Relaxed crystal structures

TiTa2S6 (P-31m), relaxed in r2SCAN:
{"group": "P-31m", "cell": {"a": 5.88, "c": 6.134}, "sites": [["Ti", "1a", 0, 0, 0], ["Ta", "2c", "1/3", "2/3", 0], ["S", "6k", 0.3312, 0, 0.2414]]}

Na2TiTaS4 (P2/m), relaxed in r2SCAN:
{"group": "P2/m", "cell": {"a": 6.141, "b": 3.526, "c": 7.019, "beta": 106.7}, "sites": [["Ti", "1a", 0, 0, 0], ["Ta", "1e", 0.5, 0.5, 0], ["Na", "1f", 0, 0.5, 0.5], ["Na", "1g", 0.5, 0, 0.5], ["S", "2m", 0.7385, 0, 0.2177], ["S", "2n", 0.2402, 0.5, 0.215]]}

Sc3TiS4 (Pm-3m), relaxed in r2SCAN:
{"group": "Pm-3m", "cell": {"a": 5.182}, "sites": [["Ti", "1a", 0, 0, 0], ["Sc", "3c", 0, 0.5, 0.5], ["S", "1b", 0.5, 0.5, 0.5], ["S", "3d", 0.5, 0, 0]]}

SrTiTa2S6 (P-31m), relaxed in r2SCAN:
{"group": "P-31m", "cell": {"a": 5.908, "c": 7.422}, "sites": [["Ti", "1a", 0, 0, 0], ["Sr", "1b", 0, 0, 0.5], ["Ta", "2c", "1/3", "2/3", 0], ["S", "6k", 0.3338, 0, 0.2021]]}

NaTiTaS4 (P2/m), relaxed in r2SCAN:
{"group": "P2/m", "cell": {"a": 5.947, "b": 3.46, "c": 7.228, "beta": 106.76}, "sites": [["Ti", "1a", 0, 0, 0], ["Ta", "1e", 0.5, 0.5, 0], ["Na", "1g", 0.5, 0, 0.5], ["S", "2m", 0.7436, 0, 0.2124], ["S", "2n", 0.2371, 0.5, 0.2104]]}

NaTiTaS4 (P2/m), relaxed in PBEsol:
{"group": "P2/m", "cell": {"a": 5.803, "b": 3.387, "c": 7.311, "beta": 106.33}, "sites": [["Ti", "1a", 0, 0, 0], ["Ta", "1e", 0.5, 0.5, 0], ["Na", "1g", 0.5, 0, 0.5], ["S", "2m", 0.7463, 0, 0.2132], ["S", "2n", 0.2349, 0.5, 0.2105]]}

AlTi3S6 (C2/m), relaxed in r2SCAN:
{"group": "C2/m", "cell": {"a": 5.956, "b": 10.322, "c": 6.178, "beta": 107.81}, "sites": [["Al", "2a", 0, 0, 0], ["Ti", "2d", 0, 0.5, 0.5], ["Ti", "4h", 0, 0.18, 0.5], ["S", "4i", 0.7689, 0, 0.2603], ["S", "8j", 0.7469, 0.3394, 0.248]]}

Sr2TiNbO5S (P4mm), relaxed in r2SCAN:
{"group": "P4mm", "cell": {"a": 3.983, "c": 9.103}, "sites": [["Sr", "1a", 0, 0, 0], ["Sr", "1a", 0, 0, 0.4166], ["Ti", "1b", 0.5, 0.5, 0.2118], ["Nb", "1b", 0.5, 0.5, 0.7838], ["O", "1b", 0.5, 0.5, 0.0048], ["S", "1b", 0.5, 0.5, 0.5055], ["O", "2c", 0.5, 0, 0.2201], ["O", "2c", 0.5, 0, 0.794]]}

Sr2TiNbO5S (P4mm), relaxed in r2SCAN:
{"group": "P4mm", "cell": {"a": 4.004, "c": 9.005}, "sites": [["Sr", "1a", 0, 0, 0], ["Sr", "1a", 0, 0, 0.5152], ["Ti", "1b", 0.5, 0.5, 0.1833], ["Nb", "1b", 0.5, 0.5, 0.7498], ["O", "1b", 0.5, 0.5, -0.0354], ["S", "1b", 0.5, 0.5, 0.4616], ["O", "2c", 0.5, 0, 0.1767], ["O", "2c", 0.5, 0, 0.7415]]}

Sr2TiTaO5S (P4mm), relaxed in r2SCAN:
{"group": "P4mm", "cell": {"a": 3.981, "c": 9.141}, "sites": [["Sr", "1a", 0, 0, 0], ["Sr", "1a", 0, 0, 0.408], ["Ti", "1b", 0.5, 0.5, 0.2067], ["Ta", "1b", 0.5, 0.5, 0.7793], ["O", "1b", 0.5, 0.5, -0.0059], ["S", "1b", 0.5, 0.5, 0.5041], ["O", "2c", 0.5, 0, 0.2137], ["O", "2c", 0.5, 0, 0.7891]]}

Ba2TiNbO5S (P4mm), relaxed in r2SCAN:
{"group": "P4mm", "cell": {"a": 4.064, "c": 9.352}, "sites": [["Ba", "1a", 0, 0, 0], ["Ba", "1a", 0, 0, 0.4275], ["Ti", "1b", 0.5, 0.5, 0.2043], ["Nb", "1b", 0.5, 0.5, 0.7816], ["O", "1b", 0.5, 0.5, 0.0033], ["S", "1b", 0.5, 0.5, 0.5158], ["O", "2c", 0.5, 0, 0.2194], ["O", "2c", 0.5, 0, 0.7909]]}
